Relaxed surfaces of CaCdBLiF8 (I-4m2)

Miller indices refer to the conventional cell with roughly a = 7.0 Å, c = 6.2 Å. A slab's termination, or an adsorbate's site, needn't be the most stable one. Unless it was free, the lattice is the bulk crystal's, which may come from another functional.

A (100) slab (3 B, 3 Ca, 3 Cd, 24 F and 3 Li atoms), relaxed in r2SCAN:
36
Lattice="6.1357 0 0 0 7.1406 0 0 0 24.8425" pbc="T T F"
F 0.108 0 7.52
F 0.92 3.57 7.748
Li 1.492 0 8.696
F 2.874 1.363 8.74
F 2.874 5.777 8.74
Cd 4.63 0 8.83
F 5.312 2.463 8.801
B 0.037 3.57 8.812
F 5.312 4.677 8.801
Ca 3.06 3.57 8.942
F 0.826 3.57 9.984
F 0.275 0 10.212
F 3.267 3.57 11.097
F 3.895 0 11.299
Ca 0 0 12.421
B 3.06 0 12.421
F 2.225 1.123 12.421
F 5.877 2.23 12.421
Cd 1.483 3.57 12.421
Li 4.589 3.57 12.421
F 5.877 4.911 12.421
F 2.225 6.018 12.421
F 3.895 0 13.544
F 3.267 3.57 13.745
F 0.275 0 14.631
F 0.826 3.57 14.859
Ca 3.06 3.57 15.901
Cd 4.63 0 16.013
F 5.312 2.463 16.041
B 0.037 3.57 16.03
F 5.312 4.677 16.041
Li 1.492 0 16.146
F 2.874 1.363 16.102
F 2.874 5.777 16.102
F 0.92 3.57 17.094
F 0.108 0 17.322

A (112) slab (4 B, 4 Ca, 4 Cd, 32 F and 4 Li atoms), relaxed in r2SCAN:
48
Lattice="5.9081 0 0 0 10.0983 0 0 0 25.1398" pbc="T T F"
F 3.196 5.829 7.574
F 4.599 1.614 7.699
F 4.841 8.757 8.154
F 1.935 4.068 8.285
B 2.982 4.957 8.577
Ca 3.319 0.008 8.653
Cd 0.132 2.569 8.831
Li 0.202 7.776 8.767
F 4.185 4.216 8.888
F 1.818 8.522 9.252
F 1.897 1.519 9.564
F 2.71 5.624 9.815
F 0.031 6.683 10.223
F 4.879 0.945 10.312
F 0.365 3.519 10.742
F 3.702 9.272 11.01
Ca 4.693 5.062 11.185
Cd 1.817 7.541 11.232
Li 1.871 2.493 11.259
B 4.758 0.015 11.359
F 0.039 9.407 11.531
F 3.38 3.384 11.883
F 3.532 6.607 12.269
F 4.502 0.681 12.56
F 0.741 5.73 12.58
F 1.712 1.558 12.871
F 1.863 8.433 13.257
F 5.204 4.358 13.608
B 0.485 5.064 13.781
Cd 3.426 2.492 13.908
Li 3.372 7.542 13.881
Ca 0.55 0.013 13.954
F 1.541 4.223 14.129
F 4.878 8.568 14.398
F 0.364 5.994 14.827
F 5.212 1.634 14.917
F 2.533 0.575 15.325
F 3.346 6.568 15.575
F 3.425 3.473 15.888
Cd 5.111 7.618 16.309
F 1.058 9.265 16.251
Li 5.041 2.727 16.373
Ca 1.924 5.057 16.487
B 2.261 10.006 16.562
F 3.308 9.117 16.855
F 0.402 3.708 16.986
F 0.645 6.663 17.441
F 2.047 0.78 17.566

A (101) slab (3 B, 3 Ca, 3 Cd, 24 F and 3 Li atoms), relaxed in r2SCAN with the first 15 atoms held:
36
Lattice="5.9081 0 0 -1.593 5.6893 0 0 0 29.3026" pbc="T T F"
F -1.259 5.436 12.164
Li 0.232 4.305 12.284
F 2.945 2.247 12.485
F 0.102 2.72 13.278
F 1.723 4.857 13.278
Ca 4.779 0.856 13.447
Cd 1.825 3.097 14.611
F 0.705 0.87 15.138
F 3.548 1.79 15.069
F 3.668 4.776 15.138
F -0.018 4.494 15.681
B -1.129 5.337 15.774
F 1.927 3.019 16.817
Li 3.418 1.889 16.938
F -1.37 5.52 17.139
F 3.069 2.153 7.591
Li 4.424 1.125 7.884
F 0.151 1.568 8.558
F 2.846 5.122 8.558
Ca 1.661 3.222 8.776
Cd -1.451 5.582 10.031
F 0.276 4.271 10.166
F 2.007 1.555 10.501
F 3.359 3.338 10.501
F 4.246 1.261 10.94
B 3.137 2.101 11.138
F 3.297 0.259 17.833
F 4.955 2.445 17.833
Ca 0.489 4.11 18.311
Cd 4.994 0.693 19.202
F -0.892 5.158 19.676
F 1.019 2.3 19.821
F 2.375 4.088 19.821
F 3.292 1.984 20.178
B 2.197 2.815 20.487
F 2.008 2.958 21.8

A (312) slab (6 B, 6 Ca, 6 Cd, 48 F and 6 Li atoms), relaxed in r2SCAN with the first 26 atoms held:
72
Lattice="5.9081 0 0 0.464 14.5588 0 0 0 25.8496" pbc="T T F"
F 5.426 4.787 11.065
F 3.056 10.85 11.147
F 3.427 14.021 11.38
F 3.204 4.347 11.489
F 4.074 6.476 11.635
Li 5.676 1.476 11.847
B 4.315 5.116 11.847
Cd 2.954 8.755 11.847
Ca 1.593 12.395 11.847
F 1.231 7.371 11.864
F 1.259 2.586 12.095
F 6.27 14.216 12.283
F 1.111 10.178 12.884
F 4.185 1.682 12.966
F 4.556 4.853 13.199
F 4.797 9.738 13.308
F 5.667 11.867 13.454
Ca 2.722 3.227 13.666
Li 1.361 6.867 13.666
B 5.908 10.507 13.666
F 2.824 12.762 13.683
Cd 4.547 14.146 13.666
F 2.852 7.977 13.913
F 1.491 5.048 14.101
F 2.24 1.01 14.702
F 5.778 7.072 14.784
F 0.52 9.343 6.534
F 5.711 14.475 7.43
B 0.571 9.897 7.753
F 1.492 11.008 7.795
F 0.514 3.154 7.924
F 5.211 10.517 8.103
Ca 4.703 1.959 8.17
Li 3.108 5.29 8.513
Cd 6.094 12.735 8.455
F 4.46 6.353 8.6
F 3.236 3.462 8.732
F 0.92 8.988 8.761
F 3.953 13.196 9.294
F 1.572 5.53 9.444
F 2.954 0.85 9.529
F 1.831 13.77 9.801
Ca 5.932 7.046 9.935
Cd 1.347 3.368 9.954
B 3.197 14.136 10.001
F 5.68 1.732 10.073
Li 4.571 10.56 10.106
F 6.001 11.711 10.345
F 4.622 8.808 10.492
F 6.14 10.25 15.009
F 5.912 0.682 15.144
Cd 5.641 4.968 15.341
F 1.011 2.745 15.429
F 4.043 3.528 15.51
Li 3.026 12.177 15.474
B 1.164 1.333 15.559
Ca 4.262 8.527 15.644
F 4.514 13.282 15.683
F 2.948 10.303 16.195
F 1.548 12.676 16.374
F 3.679 6.418 16.628
F 1.438 1 16.867
F 5.693 9.013 17.247
Li 3.802 2.856 17.259
Cd 1.021 10.719 17.261
Ca 5.864 13.992 17.286
F 5.364 5.188 17.561
F 4.483 1.324 17.7
B 4.034 5.691 17.831
F 3.199 4.573 17.934
F 5.869 12.134 18.455
F 4.008 6.492 18.903
